Relaxed crystal structures

Ba7MnTa16O48 (P-31m), relaxed in r2SCANh:
{"group": "P-31m", "cell": {"a": 10.672, "c": 11.07}, "sites": [["Ba", "1a", 0, 0, 0], ["Ba", "3f", 0.5, 0, 0], ["Ba", "3g", 0.5, 0, 0.5], ["Mn", "1b", 0, 0, 0.5], ["Ta", "4h", "1/3", "2/3", 0.2505], ["Ta", "12l", 0.165, 0.3312, 0.2584], ["O", "6k", 0.1809, 0, 0.6432], ["O", "6k", 0.2012, 0, 0.1533], ["O", "6k", 0.3029, 0, 0.3572], ["O", "6k", 0.3044, 0, 0.8389], ["O", "12l", 0.1961, 0.4989, 0.1544], ["O", "12l", 0.1993, 0.499, 0.6452]]}

Ba7RhTa16O48 (P-31m), relaxed in r2SCANh:
{"group": "P-31m", "cell": {"a": 10.675, "c": 11.08}, "sites": [["Ba", "1a", 0, 0, 0], ["Ba", "3f", 0.5, 0, 0], ["Ba", "3g", 0.5, 0, 0.5], ["Rh", "1b", 0, 0, 0.5], ["Ta", "4h", "1/3", "2/3", 0.2505], ["Ta", "12l", 0.165, 0.3314, 0.258], ["O", "6k", 0.1821, 0, 0.6436], ["O", "6k", 0.2009, 0, 0.1532], ["O", "6k", 0.3033, 0, 0.3564], ["O", "6k", 0.3042, 0, 0.8392], ["O", "12l", 0.1963, 0.499, 0.1542], ["O", "12l", 0.1993, 0.4991, 0.6456]]}

Ba7RhTa16O48 (C2/m), relaxed in r2SCANh:
{"group": "C2/m", "cell": {"a": 10.688, "b": 18.477, "c": 11.04, "beta": 91.69}, "sites": [["Ba", "2a", 0, 0, 0], ["Ba", "2b", 0, 0.5, 0], ["Ba", "2c", 0, 0, 0.5], ["Ba", "4e", 0.25, 0.25, 0], ["Ba", "4f", 0.25, 0.25, 0.5], ["Rh", "2d", 0, 0.5, 0.5], ["Ta", "8j", 0.0074, 0.1681, 0.2505], ["Ta", "8j", 0.0086, 0.3362, 0.2634], ["Ta", "8j", 0.2435, 0.4182, 0.7387], ["Ta", "8j", 0.2576, 0.4173, 0.2538], ["O", "4i", 0.191, 0, 0.8472], ["O", "4i", 0.2018, 0, 0.3593], ["O", "4i", 0.3005, 0, 0.155], ["O", "4i", 0.2926, 0, 0.6463], ["O", "8j", 0.0405, 0.252, 0.6427], ["O", "8j", 0.0596, 0.2528, 0.1576], ["O", "8j", 0.0783, 0.4144, 0.6388], ["O", "8j", 0.104, 0.0989, 0.1552], ["O", "8j", 0.09, 0.1015, 0.6471], ["O", "8j", 0.1043, 0.4001, 0.1533], ["O", "8j", 0.1455, 0.1521, 0.849], ["O", "8j", 0.1598, 0.1499, 0.3562], ["O", "8j", 0.1476, 0.3487, 0.833], ["O", "8j", 0.1631, 0.3509, 0.3576]]}

Ba7RhTa16O48 (P-31m), relaxed in PBEsol:
{"group": "P-31m", "cell": {"a": 10.659, "c": 10.986}, "sites": [["Ba", "1a", 0, 0, 0], ["Ba", "3f", 0.5, 0, 0], ["Ba", "3g", 0.5, 0, 0.5], ["Rh", "1b", 0, 0, 0.5], ["Ta", "4h", "1/3", "2/3", 0.2504], ["Ta", "12l", 0.1649, 0.3313, 0.2582], ["O", "6k", 0.1797, 0, 0.6427], ["O", "6k", 0.2001, 0, 0.1517], ["O", "6k", 0.3043, 0, 0.3579], ["O", "6k", 0.3054, 0, 0.8402], ["O", "12l", 0.1949, 0.4989, 0.1531], ["O", "12l", 0.1983, 0.4991, 0.6442]]}

Ba7TiTa16O48 (P-31m), relaxed in r2SCANh:
{"group": "P-31m", "cell": {"a": 10.672, "c": 11.075}, "sites": [["Ba", "1a", 0, 0, 0], ["Ba", "3f", 0.5, 0, 0], ["Ba", "3g", 0.5, 0, 0.5], ["Ti", "1b", 0, 0, 0.5], ["Ta", "4h", "1/3", "2/3", 0.2504], ["Ta", "12l", 0.165, 0.3313, 0.2583], ["O", "6k", 0.1812, 0, 0.6433], ["O", "6k", 0.201, 0, 0.1534], ["O", "6k", 0.3029, 0, 0.357], ["O", "6k", 0.3043, 0, 0.839], ["O", "12l", 0.1961, 0.499, 0.1544], ["O", "12l", 0.1992, 0.499, 0.6453]]}

NaBa7Ta16O48 (P-31m), relaxed in r2SCANh:
{"group": "P-31m", "cell": {"a": 10.682, "c": 11.275}, "sites": [["Na", "1a", 0, 0, 0], ["Ba", "1b", 0, 0, 0.5], ["Ba", "3f", 0.5, 0, 0], ["Ba", "3g", 0.5, 0, 0.5], ["Ta", "4h", "1/3", "2/3", 0.2528], ["Ta", "12l", 0.1652, 0.332, 0.2469], ["O", "6k", 0.1958, 0, 0.6539], ["O", "6k", 0.1975, 0, 0.1493], ["O", "6k", 0.3022, 0, 0.3479], ["O", "6k", 0.3077, 0, 0.8471], ["O", "12l", 0.1985, 0.499, 0.6508], ["O", "12l", 0.1979, 0.5007, 0.1515]]}

RbBa7Ta16O48 (P-31m), relaxed in r2SCANh:
{"group": "P-31m", "cell": {"a": 10.696, "c": 11.385}, "sites": [["Rb", "1a", 0, 0, 0], ["Ba", "1b", 0, 0, 0.5], ["Ba", "3f", 0.5, 0, 0], ["Ba", "3g", 0.5, 0, 0.5], ["Ta", "4h", "1/3", "2/3", 0.2526], ["Ta", "12l", 0.1658, 0.3332, 0.2506], ["O", "6k", 0.1941, 0, 0.6536], ["O", "6k", 0.2061, 0, 0.1528], ["O", "6k", 0.3008, 0, 0.3518], ["O", "6k", 0.3069, 0, 0.8437], ["O", "12l", 0.1979, 0.5013, 0.154], ["O", "12l", 0.1992, 0.4994, 0.6496]]}

Ba7Ta16VO48 (P-31m), relaxed in r2SCANh:
{"group": "P-31m", "cell": {"a": 10.672, "c": 11.039}, "sites": [["Ba", "1a", 0, 0, 0], ["Ba", "3f", 0.5, 0, 0], ["Ba", "3g", 0.5, 0, 0.5], ["Ta", "4h", "1/3", "2/3", 0.2506], ["Ta", "12l", 0.1648, 0.331, 0.2593], ["V", "1b", 0, 0, 0.5], ["O", "6k", 0.1793, 0, 0.6424], ["O", "6k", 0.2016, 0, 0.1535], ["O", "6k", 0.3026, 0, 0.3584], ["O", "6k", 0.3046, 0, 0.8378], ["O", "12l", 0.1959, 0.4988, 0.1548], ["O", "12l", 0.1996, 0.4989, 0.6445]]}

Ba7SnTa16O48 (P-31m), relaxed in r2SCANh:
{"group": "P-31m", "cell": {"a": 10.677, "c": 11.235}, "sites": [["Ba", "1a", 0, 0, 0], ["Ba", "3f", 0.5, 0, 0], ["Ba", "3g", 0.5, 0, 0.5], ["Sn", "1b", 0, 0, 0.5], ["Ta", "4h", "1/3", "2/3", 0.2502], ["Ta", "12l", 0.1659, 0.3326, 0.2534], ["O", "6k", 0.19, 0, 0.6483], ["O", "6k", 0.1992, 0, 0.1523], ["O", "6k", 0.3033, 0, 0.3515], ["O", "6k", 0.3034, 0, 0.8441], ["O", "12l", 0.197, 0.4996, 0.1529], ["O", "12l", 0.1981, 0.4996, 0.6492]]}

Ba7SrTa16O48 (P-31m), relaxed in r2SCANh:
{"group": "P-31m", "cell": {"a": 10.677, "c": 11.261}, "sites": [["Ba", "1a", 0, 0, 0], ["Ba", "3f", 0.5, 0, 0], ["Ba", "3g", 0.5, 0, 0.5], ["Sr", "1b", 0, 0, 0.5], ["Ta", "4h", "1/3", "2/3", 0.25], ["Ta", "12l", 0.1661, 0.3326, 0.2529], ["O", "6k", 0.1912, 0, 0.6492], ["O", "6k", 0.1991, 0, 0.1522], ["O", "6k", 0.3027, 0, 0.3512], ["O", "6k", 0.3034, 0, 0.8449], ["O", "12l", 0.1971, 0.4997, 0.1527], ["O", "12l", 0.198, 0.4996, 0.6497]]}
